Relaxed structures from a DFT study of the bcc Mo(110) / Ti-terminated C49 TiSi2(010) junction

They can include metastable forms and reference structures, such as a clean host or a free molecule. Learned potentials proposed many of the starting structures, and made any amorphous part.

The stack (Mo45Si30Ti20), relaxed in r2SCAN under constraints:
95
Lattice="7.8108 0 0 0.0341 8.0702 0 0 0 34" pbc="T T F"
Mo 3.905 0 6.5
Mo 6.513 0.897 6.5
Mo 1.309 1.793 6.5
Mo 3.917 2.69 6.5
Mo 6.524 3.587 6.5
Mo 1.321 4.483 6.5
Mo 3.928 5.38 6.5
Mo 6.535 6.277 6.5
Mo 1.332 7.173 6.5
Mo 0 0 8.731
Mo 2.607 0.897 8.731
Mo 5.215 1.793 8.731
Mo 0.011 2.69 8.731
Mo 2.619 3.587 8.731
Mo 5.226 4.483 8.731
Mo 0.023 5.38 8.731
Mo 2.63 6.277 8.731
Mo 5.237 7.173 8.731
Mo 6.513 0.897 10.958
Mo 1.311 1.798 10.963
Mo 3.917 2.691 10.961
Mo 6.522 3.59 10.963
Mo 1.326 4.485 10.969
Mo 3.922 5.378 10.969
Mo 6.537 6.273 10.962
Mo 1.332 7.172 10.961
Mo 3.938 8.065 10.963
Mo 0.011 0.007 13.178
Mo 2.607 0.897 13.171
Mo 5.203 1.786 13.179
Mo 7.803 2.699 13.175
Mo 2.622 3.587 13.225
Mo 5.2 4.481 13.194
Mo 0.049 5.382 13.194
Mo 2.627 6.276 13.224
Mo 5.256 7.164 13.175
Mo 6.504 3.555 15.328
Mo 6.558 6.307 15.325
Mo 6.512 0.896 15.418
Mo 1.265 1.808 15.373
Mo 3.838 2.68 15.447
Mo 1.409 7.184 15.446
Mo 3.982 8.055 15.372
Mo 1.25 4.535 15.46
Mo 4 5.331 15.461
Si 2.603 0.893 17.371
Si 7.415 2.503 17.488
Si 5.632 7.351 17.475
Ti 0.204 0.056 17.676
Ti 5 1.729 17.677
Ti 1.931 3.328 17.729
Ti 6.523 4.928 17.683
Ti 3.305 6.528 17.729
Si 4.216 4.129 18.096
Si 1.02 5.727 18.094
Si 6.506 0.892 19.585
Si 3.36 2.399 19.634
Si 0.233 4.023 19.624
Si 5.004 5.836 19.622
Si 1.876 7.456 19.634
Ti 2.618 4.928 20.317
Ti 4.18 0.088 20.4
Ti 1.022 1.698 20.4
Ti 5.703 3.326 20.354
Ti 7.345 6.53 20.356
Si 0.255 0.083 22.32
Si 4.947 1.703 22.32
Si 1.829 3.318 22.31
Si 4.176 4.122 22.347
Si 6.523 4.928 22.305
Si 1.06 5.734 22.347
Si 3.407 6.538 22.31
Si 2.601 0.893 22.359
Si 7.29 2.505 22.353
Si 5.757 7.351 22.353
Ti 6.506 0.893 24.343
Ti 3.389 2.507 24.343
Ti 0.271 4.121 24.343
Ti 4.965 5.735 24.343
Ti 1.847 7.349 24.343
Si 4.16 0.086 24.954
Si 1.042 1.7 24.954
Si 5.736 3.314 24.954
Si 2.618 4.928 24.954
Si 7.311 6.542 24.954
Si 0.254 0.086 26.521
Si 4.948 1.7 26.521
Si 1.83 3.314 26.521
Si 6.523 4.928 26.521
Si 3.406 6.542 26.521
Ti 2.601 0.893 27.132
Ti 7.294 2.507 27.132
Ti 4.177 4.121 27.132
Ti 1.059 5.735 27.132
Ti 5.753 7.349 27.132

The stack (Mo45Si30Ti20, net moment 7 μB), relaxed in r2SCAN under constraints:
95
Lattice="7.8108 0 0 0.0341 8.0702 0 0 0 34" pbc="T T F"
Mo 3.905 0 6.5
Mo 6.513 0.897 6.5
Mo 1.309 1.793 6.5
Mo 3.917 2.69 6.5
Mo 6.524 3.587 6.5
Mo 1.321 4.483 6.5
Mo 3.928 5.38 6.5
Mo 6.535 6.277 6.5
Mo 1.332 7.173 6.5
Mo 0 0 8.731
Mo 2.607 0.897 8.731
Mo 5.215 1.793 8.731
Mo 0.011 2.69 8.731
Mo 2.619 3.587 8.731
Mo 5.226 4.483 8.731
Mo 0.023 5.38 8.731
Mo 2.63 6.277 8.731
Mo 5.237 7.173 8.731
Mo 6.513 0.897 10.956
Mo 1.311 1.799 10.963
Mo 3.917 2.691 10.959
Mo 6.522 3.59 10.962
Mo 1.326 4.486 10.968
Mo 3.922 5.378 10.968
Mo 6.538 6.274 10.961
Mo 1.332 7.172 10.959
Mo 3.938 8.065 10.963
Mo 0.012 0.007 13.176
Mo 2.607 0.897 13.169
Mo 5.203 1.786 13.176
Mo 7.804 2.699 13.173
Mo 2.622 3.587 13.225
Mo 5.199 4.481 13.192
Mo 0.049 5.382 13.191
Mo 2.627 6.276 13.224
Mo 5.255 7.164 13.172
Mo 6.502 3.556 15.322
Mo 6.558 6.306 15.32
Mo 6.511 0.896 15.413
Mo 1.264 1.808 15.37
Mo 3.839 2.68 15.444
Mo 1.408 7.184 15.443
Mo 3.982 8.055 15.369
Mo 1.25 4.534 15.461
Mo 3.999 5.332 15.461
Si 2.603 0.894 17.366
Si 7.42 2.505 17.472
Si 5.628 7.35 17.462
Ti 0.203 0.056 17.673
Ti 5.002 1.731 17.674
Ti 1.935 3.33 17.727
Ti 6.524 4.928 17.679
Ti 3.302 6.528 17.727
Si 4.218 4.13 18.109
Si 1.018 5.727 18.108
Si 6.507 0.892 19.582
Si 3.36 2.395 19.631
Si 0.231 4.015 19.62
Si 5.007 5.843 19.618
Si 1.878 7.461 19.631
Ti 2.619 4.928 20.319
Ti 4.18 0.09 20.405
Ti 1.023 1.697 20.404
Ti 5.702 3.327 20.359
Ti 7.346 6.529 20.36
Si 0.255 0.083 22.32
Si 4.948 1.703 22.32
Si 7.29 2.506 22.347
Si 1.829 3.317 22.31
Si 4.176 4.122 22.34
Si 6.524 4.928 22.305
Si 1.06 5.734 22.34
Si 3.408 6.539 22.31
Si 5.757 7.35 22.347
Si 2.601 0.893 22.354
Ti 6.506 0.893 24.343
Ti 3.389 2.507 24.343
Ti 0.271 4.121 24.343
Ti 4.965 5.735 24.343
Ti 1.847 7.349 24.343
Si 4.16 0.086 24.954
Si 1.042 1.7 24.954
Si 5.736 3.314 24.954
Si 2.618 4.928 24.954
Si 7.311 6.542 24.954
Si 0.254 0.086 26.521
Si 4.948 1.7 26.521
Si 1.83 3.314 26.521
Si 6.523 4.928 26.521
Si 3.406 6.542 26.521
Ti 2.601 0.893 27.132
Ti 7.294 2.507 27.132
Ti 4.177 4.121 27.132
Ti 1.059 5.735 27.132
Ti 5.753 7.349 27.132

One of the parted halves (Mo45), relaxed in r2SCAN with the first 18 atoms held:
45
Lattice="7.8108 0 0 0.0341 8.0702 0 0 0 34" pbc="T T F"
Mo 3.905 0 6.5
Mo 6.513 0.897 6.5
Mo 1.309 1.793 6.5
Mo 3.917 2.69 6.5
Mo 6.524 3.587 6.5
Mo 1.321 4.483 6.5
Mo 3.928 5.38 6.5
Mo 6.535 6.277 6.5
Mo 1.332 7.173 6.5
Mo 0 0 8.731
Mo 2.607 0.897 8.731
Mo 5.215 1.793 8.731
Mo 0.011 2.69 8.731
Mo 2.619 3.587 8.731
Mo 5.226 4.483 8.731
Mo 0.023 5.38 8.731
Mo 2.63 6.277 8.731
Mo 5.237 7.173 8.731
Mo 3.905 0 10.962
Mo 6.513 0.897 10.962
Mo 1.309 1.794 10.962
Mo 3.917 2.69 10.962
Mo 6.524 3.587 10.961
Mo 1.321 4.484 10.962
Mo 3.928 5.38 10.961
Mo 6.535 6.277 10.961
Mo 1.332 7.174 10.962
Mo 0.001 0 13.204
Mo 2.607 0.897 13.204
Mo 5.215 1.793 13.204
Mo 0.011 2.69 13.204
Mo 2.619 3.587 13.204
Mo 5.227 4.484 13.204
Mo 0.023 5.38 13.204
Mo 2.63 6.277 13.204
Mo 5.237 7.174 13.204
Mo 3.905 0 15.322
Mo 6.513 0.897 15.321
Mo 1.309 1.794 15.323
Mo 3.916 2.691 15.321
Mo 6.524 3.587 15.323
Mo 1.321 4.484 15.321
Mo 3.929 5.381 15.323
Mo 6.536 6.278 15.322
Mo 1.333 7.175 15.323

One of the parted halves (Si30Ti20), relaxed in r2SCAN with the first 20 atoms held:
50
Lattice="7.8108 0 0 0.0341 8.0702 0 0 0 34" pbc="T T F"
Ti 6.506 0.893 24.343
Ti 3.389 2.507 24.343
Ti 0.271 4.121 24.343
Ti 4.965 5.735 24.343
Ti 1.847 7.349 24.343
Si 4.16 0.086 24.954
Si 1.042 1.7 24.954
Si 5.736 3.314 24.954
Si 2.618 4.928 24.954
Si 7.311 6.542 24.954
Si 0.254 0.086 26.521
Si 4.948 1.7 26.521
Si 1.83 3.314 26.521
Si 6.523 4.928 26.521
Si 3.406 6.542 26.521
Ti 2.601 0.893 27.132
Ti 7.294 2.507 27.132
Ti 4.177 4.121 27.132
Ti 1.059 5.735 27.132
Ti 5.753 7.349 27.132
Ti 0.255 0.088 17.744
Ti 4.948 1.701 17.744
Ti 1.83 3.312 17.744
Ti 6.523 4.926 17.745
Ti 3.406 6.542 17.745
Si 2.601 0.893 17.912
Si 7.294 2.507 17.9
Si 4.176 4.121 17.914
Si 1.059 5.735 17.924
Si 5.753 7.349 17.925
Si 6.509 0.897 19.653
Si 3.389 2.506 19.654
Si 0.269 4.117 19.653
Si 4.963 5.733 19.656
Si 1.849 7.351 19.655
Ti 4.161 0.086 20.362
Ti 1.043 1.7 20.363
Ti 5.735 3.314 20.363
Ti 2.617 4.928 20.362
Ti 7.311 6.542 20.361
Si 0.254 0.086 22.32
Si 4.948 1.7 22.32
Si 1.83 3.314 22.32
Si 6.523 4.928 22.32
Si 3.406 6.542 22.32
Si 2.601 0.893 22.363
Si 7.294 2.507 22.363
Si 4.177 4.121 22.363
Si 1.059 5.735 22.362
Si 5.753 7.349 22.363

One of the parted halves (Si30Ti20, net moment 1.7 μB), relaxed in r2SCAN with the first 20 atoms held:
50
Lattice="7.8108 0 0 0.0341 8.0702 0 0 0 34" pbc="T T F"
Ti 6.506 0.893 24.343
Ti 3.389 2.507 24.343
Ti 0.271 4.121 24.343
Ti 4.965 5.735 24.343
Ti 1.847 7.349 24.343
Si 4.16 0.086 24.954
Si 1.042 1.7 24.954
Si 5.736 3.314 24.954
Si 2.618 4.928 24.954
Si 7.311 6.542 24.954
Si 0.254 0.086 26.521
Si 4.948 1.7 26.521
Si 1.83 3.314 26.521
Si 6.523 4.928 26.521
Si 3.406 6.542 26.521
Ti 2.601 0.893 27.132
Ti 7.294 2.507 27.132
Ti 4.177 4.121 27.132
Ti 1.059 5.735 27.132
Ti 5.753 7.349 27.132
Ti 0.255 0.086 17.756
Ti 4.948 1.7 17.756
Ti 1.83 3.314 17.757
Ti 6.523 4.928 17.756
Ti 3.406 6.542 17.756
Si 2.601 0.893 18.018
Si 7.294 2.507 18.018
Si 4.177 4.121 18.019
Si 1.059 5.735 18.018
Si 5.753 7.349 18.018
Si 6.506 0.893 19.693
Si 3.389 2.507 19.693
Si 0.271 4.121 19.693
Si 4.965 5.735 19.693
Si 1.847 7.349 19.693
Ti 4.16 0.086 20.371
Ti 1.042 1.7 20.371
Ti 5.736 3.314 20.371
Ti 2.618 4.928 20.371
Ti 7.311 6.542 20.371
Si 0.254 0.086 22.329
Si 4.948 1.7 22.329
Si 1.83 3.314 22.329
Si 6.523 4.928 22.329
Si 3.406 6.542 22.329
Si 2.601 0.893 22.365
Si 7.294 2.507 22.365
Si 4.177 4.121 22.365
Si 1.059 5.735 22.365
Si 5.753 7.349 22.365
